Relaxed structures: I41/amd Sn(110) on Pmn21 Cu2MgSiS4(010)

11 cells of Sn(110) on 3 of Cu2MgSiS4(010), with [1-13] along [001]; the film is strained by +0.7% and −4.8% in the plane and +1.5% along its normal. The learned potential PET-MAD placed the film on the substrate, for up to three pairs of terminations. DFT then relaxed up to 6 Å on each side of the interface, with the rest of the substrate held and the rest of the film rigid, and the same atoms of each slab alone.

The interface (Cu36Mg18S72Si18Sn66), relaxed in r2SCAN+rVV10:
210
Lattice="6.1539 0 0 0 22.5205 0 0 0 43.2" pbc="T T F"
S 0.742 1.722 6.537
S 0.742 5.784 6.539
S 0.742 9.229 6.537
S 0.742 13.29 6.539
S 0.742 16.735 6.537
S 0.742 20.797 6.539
Cu 2.822 1.859 7.255
Cu 2.821 5.642 7.26
Cu 2.822 9.366 7.255
Cu 2.821 13.149 7.26
Cu 2.822 16.873 7.255
Cu 2.821 20.655 7.26
S 4.043 -0.002 7.445
S 4.043 7.505 7.445
S 4.043 15.012 7.445
Si 0.052 0 7.573
Si 0.052 7.506 7.573
Si 0.052 15.013 7.573
Mg 0.133 3.753 7.769
Mg 0.133 11.259 7.769
Mg 0.133 18.766 7.769
S 3.796 3.752 7.922
S 3.796 11.258 7.922
S 3.796 18.765 7.922
S 0.677 0.004 9.649
S 0.677 7.51 9.649
S 0.677 15.017 9.649
Mg 3.14 0.002 9.748
Mg 3.14 7.508 9.748
Mg 3.14 15.015 9.748
Si 3.122 3.755 9.96
Si 3.122 11.262 9.96
Si 3.122 18.768 9.96
S 0.988 3.755 10.063
S 0.988 11.262 10.063
S 0.988 18.768 10.063
Cu 0.01 1.832 10.828
Cu 0.008 5.68 10.826
Cu 0.01 9.339 10.828
Cu 0.008 13.186 10.826
Cu 0.01 16.846 10.828
Cu 0.008 20.693 10.826
S 3.891 2.024 10.954
S 3.89 5.487 10.953
S 3.891 9.531 10.954
S 3.89 12.994 10.953
S 3.891 17.037 10.954
S 3.89 20.501 10.953
S 0.801 1.72 12.998
S 0.801 5.787 12.998
S 0.801 9.226 12.998
S 0.801 13.294 12.998
S 0.801 16.733 12.998
S 0.801 20.801 12.998
Cu 3.069 1.895 13.101
Cu 3.069 5.612 13.101
Cu 3.069 9.402 13.101
Cu 3.069 13.119 13.101
Cu 3.069 16.909 13.101
Cu 3.069 20.625 13.101
S 4.064 0 13.915
S 4.064 7.507 13.915
S 4.064 15.014 13.915
Si 0.047 0 14.022
Si 0.047 7.507 14.022
Si 0.047 15.014 14.022
Mg 0.06 3.753 14.166
Mg 0.06 11.26 14.166
Mg 0.06 18.767 14.166
S 3.762 3.753 14.261
S 3.762 11.26 14.261
S 3.762 18.767 14.261
S 0.685 0 16.062
S 0.685 7.507 16.062
S 0.685 15.014 16.062
Mg 3.137 0 16.157
Mg 3.137 7.507 16.157
Mg 3.137 15.014 16.157
Si 3.124 3.753 16.301
Si 3.124 11.26 16.301
Si 3.124 18.767 16.301
S 0.987 3.753 16.408
S 0.987 11.26 16.408
S 0.987 18.767 16.408
Cu 6.146 1.858 17.222
Cu 6.146 5.648 17.222
Cu 6.146 9.365 17.222
Cu 6.146 13.155 17.222
Cu 6.146 16.872 17.222
Cu 6.146 20.662 17.222
S 3.878 2.034 17.325
S 3.878 5.473 17.325
S 3.878 9.54 17.325
S 3.878 12.98 17.325
S 3.878 17.047 17.325
S 3.878 20.487 17.325
S 0.809 1.694 19.379
S 0.808 5.792 19.371
S 0.8 9.22 19.392
S 0.793 13.332 19.376
S 0.785 16.738 19.404
S 0.785 20.755 19.381
Cu 3.069 1.889 19.476
Cu 3.069 5.624 19.474
Cu 3.064 9.42 19.481
Cu 3.054 13.17 19.465
Cu 3.055 16.896 19.479
Cu 3.052 20.613 19.472
S 4.059 7.518 20.268
S 4.053 15.027 20.335
S 4.056 22.508 20.259
Si 0.038 7.496 20.411
Si 0.037 22.486 20.378
Mg 0.096 3.749 20.529
Mg 0.019 11.288 20.482
Si 0.038 15.023 20.455
S 3.794 3.758 20.575
S 3.725 11.303 20.597
Mg 0.02 18.741 20.6
S 3.716 18.763 20.637
S 0.67 22.452 22.427
S 0.67 7.48 22.471
Mg 3.144 7.515 22.515
S 0.679 15 22.508
Mg 3.124 22.506 22.495
Si 3.219 3.792 22.63
Si 3.111 11.316 22.65
Mg 3.144 15.006 22.595
S 0.948 11.405 22.727
Si 3.111 18.749 22.69
S 1.071 3.842 22.767
S 0.952 18.675 22.864
Cu 6.065 9.478 23.25
Cu 0.059 1.914 23.368
S 3.969 2.03 23.589
S 3.832 9.574 23.628
Cu 6.064 20.574 23.553
S 3.959 5.488 23.671
S 3.894 17.061 23.726
S 3.792 20.494 23.701
S 3.827 12.969 23.78
Cu 0.126 5.637 23.979
Cu 6.138 13.169 23.963
Cu 0.039 16.801 23.954
Sn 0.876 1.456 25.82
Sn 0.642 9.447 25.799
Sn 1.766 6.625 25.929
Sn 5.562 14.984 25.98
Sn 0.208 21.044 26.133
Sn 1.27 12.434 26.246
Sn 1.39 17.201 26.234
Sn 5.856 4.268 26.276
Sn 3.493 2.428 26.496
Sn 4.229 8.266 26.561
Sn 3.757 19.14 26.616
Sn 4.594 0.135 27.946
Sn 3.031 10.565 27.98
Sn 2.365 4.665 28.144
Sn 1.541 14.711 28.232
Sn 3.965 16.436 28.153
Sn 0.098 18.666 28.439
Sn 2.168 20.975 28.366
Sn 4.935 6.125 28.506
Sn 0.966 8.307 28.506
Sn 5.437 12.234 28.478
Sn 0.548 2.283 28.627
Sn 5.272 9.646 30.425
Sn 1.485 11.592 30.448
Sn 3.696 13.646 30.405
Sn 5.932 15.704 30.439
Sn 4.216 19.802 30.399
Sn 2.613 1.359 30.493
Sn 4.724 3.403 30.501
Sn 3.132 7.564 30.48
Sn 2.076 17.722 30.488
Sn 0.229 21.873 30.468
Sn 0.878 5.483 30.572
Sn 5.533 1.323 32.552
Sn 1.617 3.37 32.552
Sn 3.854 5.418 32.552
Sn 6.092 7.465 32.552
Sn 2.176 9.512 32.552
Sn 4.414 11.56 32.552
Sn 0.498 13.607 32.552
Sn 2.735 15.654 32.552
Sn 4.973 17.702 32.552
Sn 1.057 19.749 32.552
Sn 3.295 21.796 32.552
Sn 1.324 0.288 34.711
Sn 3.562 2.335 34.711
Sn 5.799 4.382 34.711
Sn 1.883 6.43 34.711
Sn 4.121 8.477 34.711
Sn 0.205 10.524 34.711
Sn 2.443 12.572 34.711
Sn 4.681 14.619 34.711
Sn 0.764 16.666 34.711
Sn 3.002 18.714 34.711
Sn 5.24 20.761 34.711
Sn 4.425 0.298 36.719
Sn 0.509 2.345 36.719
Sn 2.746 4.393 36.719
Sn 4.984 6.44 36.719
Sn 1.068 8.487 36.719
Sn 3.306 10.534 36.719
Sn 5.544 12.582 36.719
Sn 1.627 14.629 36.719
Sn 3.865 16.676 36.719
Sn 6.103 18.724 36.719
Sn 2.187 20.771 36.719

The strained slab of I41/amd Sn(110) alone (Sn66), relaxed in r2SCAN+rVV10:
66
Lattice="6.1539 0 0 0 22.5205 0 0 0 24" pbc="T T F"
Sn 1.831 0.514 6.757
Sn 4.069 2.562 6.758
Sn 0.153 4.609 6.758
Sn 2.391 6.656 6.756
Sn 4.628 8.704 6.757
Sn 0.711 10.752 6.758
Sn 2.95 12.798 6.757
Sn 5.189 14.845 6.757
Sn 1.27 16.894 6.758
Sn 3.51 18.94 6.756
Sn 5.746 20.989 6.759
Sn 4.365 0.211 8.734
Sn 0.451 2.257 8.733
Sn 2.688 4.305 8.733
Sn 4.926 6.352 8.733
Sn 1.01 8.399 8.732
Sn 3.247 10.447 8.732
Sn 5.485 12.495 8.734
Sn 1.569 14.542 8.733
Sn 3.808 16.589 8.732
Sn 6.044 18.637 8.733
Sn 2.13 20.683 8.732
Sn 2.724 1.502 10.982
Sn 4.962 3.549 10.981
Sn 1.046 5.597 10.981
Sn 3.283 7.644 10.981
Sn 5.521 9.691 10.981
Sn 1.605 11.739 10.981
Sn 3.842 13.786 10.982
Sn 6.08 15.833 10.981
Sn 2.164 17.88 10.981
Sn 4.402 19.927 10.982
Sn 0.486 21.975 10.981
Sn 5.496 1.326 13.039
Sn 1.58 3.374 13.039
Sn 3.817 5.421 13.039
Sn 6.055 7.468 13.039
Sn 2.139 9.515 13.039
Sn 4.377 11.563 13.039
Sn 0.461 13.61 13.039
Sn 2.699 15.657 13.039
Sn 4.936 17.705 13.039
Sn 1.02 19.752 13.039
Sn 3.258 21.799 13.039
Sn 1.287 0.291 15.198
Sn 3.525 2.338 15.198
Sn 5.763 4.386 15.198
Sn 1.846 6.433 15.198
Sn 4.084 8.48 15.198
Sn 0.168 10.527 15.198
Sn 2.406 12.575 15.198
Sn 4.644 14.622 15.198
Sn 0.728 16.669 15.198
Sn 2.965 18.717 15.198
Sn 5.203 20.764 15.198
Sn 4.388 0.301 17.207
Sn 0.472 2.348 17.207
Sn 2.709 4.396 17.207
Sn 4.947 6.443 17.207
Sn 1.031 8.49 17.207
Sn 3.269 10.538 17.207
Sn 5.507 12.585 17.207
Sn 1.591 14.632 17.207
Sn 3.828 16.68 17.207
Sn 6.066 18.727 17.207
Sn 2.15 20.774 17.207
